Relaxed crystal structures

Rh2Se3 (Pbcn), relaxed in r2SCAN+rVV10:
{"group": "Pbcn", "cell": {"a": 8.923, "b": 6.306, "c": 6.443}, "sites": [["Rh", "8d", 0.1069, 0.2481, 0.0338], ["Se", "4c", 0, 0.5473, 0.25], ["Se", "8d", 0.1518, 0.1095, 0.3949]]}

Tl2Se3 (R-3m), relaxed in r2SCAN+rVV10:
{"group": "R-3m", "cell": {"a": 4.107, "c": 26.51}, "sites": [["Tl", "6c", 0, 0, 0.4028], ["Se", "3a", 0, 0, 0], ["Se", "6c", 0, 0, 0.2109]]}

Rh2Se3 (R-3c), relaxed in r2SCAN+rVV10:
{"group": "R-3c", "cell": {"a": 6.283, "c": 16.479}, "sites": [["Rh", "12c", 0, 0, 0.35], ["Se", "18e", 0.3009, 0, 0.25]]}

As2Se3 (R-3m), relaxed in r2SCAN+rVV10:
{"group": "R-3m", "cell": {"a": 3.772, "c": 28.112}, "sites": [["As", "6c", 0, 0, 0.3956], ["Se", "3a", 0, 0, 0], ["Se", "6c", 0, 0, 0.2193]]}
